Relaxed structures: AlP0.25Sb0.75/GaAs0.5Sb0.5 on InP(110)

Each layer is strained to the substrate's lattice, and an alloy is one quasirandom cell.

A superlattice of the two layers (Al32As16Ga32P8Sb40), relaxed in r2SCAN:
128
Lattice="8.3226 0 0 0 11.77 0 0 0 33.7436" pbc="T T T"
Al 3.989 11.716 0.925
P 2.021 4.307 1.035
Al 0.163 5.809 0.985
Sb 6.271 10.374 1.023
Al 0.149 0.088 1.096
Sb 6.278 4.337 1.123
Al 3.975 5.673 1.146
P 2.029 10.371 1.127
Al 1.945 2.926 3.012
P 0.101 1.399 3.133
Sb 4.115 1.416 3.108
Sb 0.081 7.406 3.096
Sb 4.063 7.399 3.149
Al 6.232 8.84 3.137
Al 6.427 2.727 3.202
Al 2.07 9.123 3.212
Al 0.175 0.044 5.154
Sb 2.06 4.343 5.266
Sb 6.265 4.365 5.291
Al 4.132 5.917 5.3
Al 0.03 5.952 5.276
P 2.043 10.337 5.314
Sb 6.261 10.347 5.292
Al 3.976 11.705 5.283
Sb 0.073 1.411 7.454
Sb 4.078 1.431 7.458
Al 6.248 2.89 7.47
Sb 0.082 7.382 7.469
Sb 4.074 7.39 7.493
Al 6.259 8.845 7.471
Al 2.05 9.115 7.459
Al 2.061 3.087 7.597
P 2.049 4.364 9.618
Sb 6.26 4.371 9.642
Al 0.166 5.809 9.587
Al 3.982 5.773 9.615
P 2.042 10.335 9.604
Sb 6.268 10.355 9.605
Al 3.995 11.669 9.588
Al 0.156 0.025 9.717
Al 1.954 2.945 11.575
P 0.106 1.42 11.683
Sb 4.112 1.44 11.702
Al 6.423 2.742 11.729
Sb 0.09 7.391 11.694
Sb 4.062 7.391 11.688
Al 6.237 8.804 11.694
Al 2.075 9.106 11.704
Al 0.167 0.068 13.705
Sb 2.057 4.324 13.845
Sb 6.271 4.345 13.847
Al 4.139 5.882 13.82
P 2.045 10.351 13.8
Sb 6.268 10.359 13.817
Al 0.026 5.932 13.866
Al 3.989 11.716 13.866
Al 2.058 9.064 15.898
Sb 0.035 1.428 16.015
Sb 0.049 7.376 16.044
Sb 4.11 7.374 15.993
Al 6.255 8.875 16
Sb 4.127 1.442 16.052
Al 6.253 2.978 16.107
Al 2.07 3.033 16.161
As 6.259 4.401 18.105
Ga 0.01 5.784 18.144
Ga 4.155 5.769 18.11
As 2.062 10.326 18.064
As 2.068 4.409 18.199
Sb 6.253 10.322 18.191
Ga 4.055 11.73 18.201
Ga 0.099 0.029 18.253
Ga 6.345 2.956 20.115
Ga 2.077 8.907 20.082
As 0.039 1.54 20.23
Sb 4.124 7.295 20.226
Sb 4.14 1.53 20.285
Ga 1.994 3.042 20.277
Sb 0.034 7.3 20.281
Ga 6.24 8.798 20.286
Ga 0.009 0.21 22.344
Ga 4.04 5.759 22.34
Sb 2.049 10.344 22.32
As 2.038 4.347 22.4
Sb 6.273 4.359 22.35
Sb 6.28 10.35 22.384
Ga 4.159 0.098 22.488
Ga 0.11 5.868 22.481
Sb 4.135 7.304 24.442
Ga 6.363 8.715 24.43
As 0.03 1.513 24.463
As 4.127 1.516 24.484
Ga 6.247 2.84 24.508
Ga 2.072 2.932 24.454
As 0.046 7.297 24.477
Ga 1.978 8.832 24.504
As 6.277 4.354 26.45
Ga 0.008 5.778 26.419
Ga 4.053 11.764 26.411
Ga 0.092 0.094 26.508
As 2.053 4.357 26.49
Ga 4.162 5.681 26.494
As 2.041 10.347 26.465
Sb 6.266 10.333 26.479
Ga 6.354 2.952 28.464
Ga 2.076 8.922 28.478
As 0.034 1.524 28.561
Sb 4.147 1.51 28.564
Ga 1.989 3.023 28.591
Sb 0.028 7.306 28.566
Sb 4.127 7.296 28.559
Ga 6.238 8.826 28.599
Ga 0.015 0.185 30.669
As 2.043 4.366 30.7
Sb 6.267 4.372 30.683
Ga 4.037 5.796 30.698
Sb 2.051 10.334 30.713
Sb 6.276 10.327 30.728
Ga 4.152 0.088 30.775
Ga 0.115 5.89 30.784
As 0.057 1.493 32.781
As 4.093 1.502 32.768
Ga 6.244 2.772 32.773
Ga 2.064 2.966 32.753
As 0.089 7.313 32.794
Sb 4.106 7.313 32.828
Ga 6.369 8.685 32.783
Ga 1.983 8.892 32.937
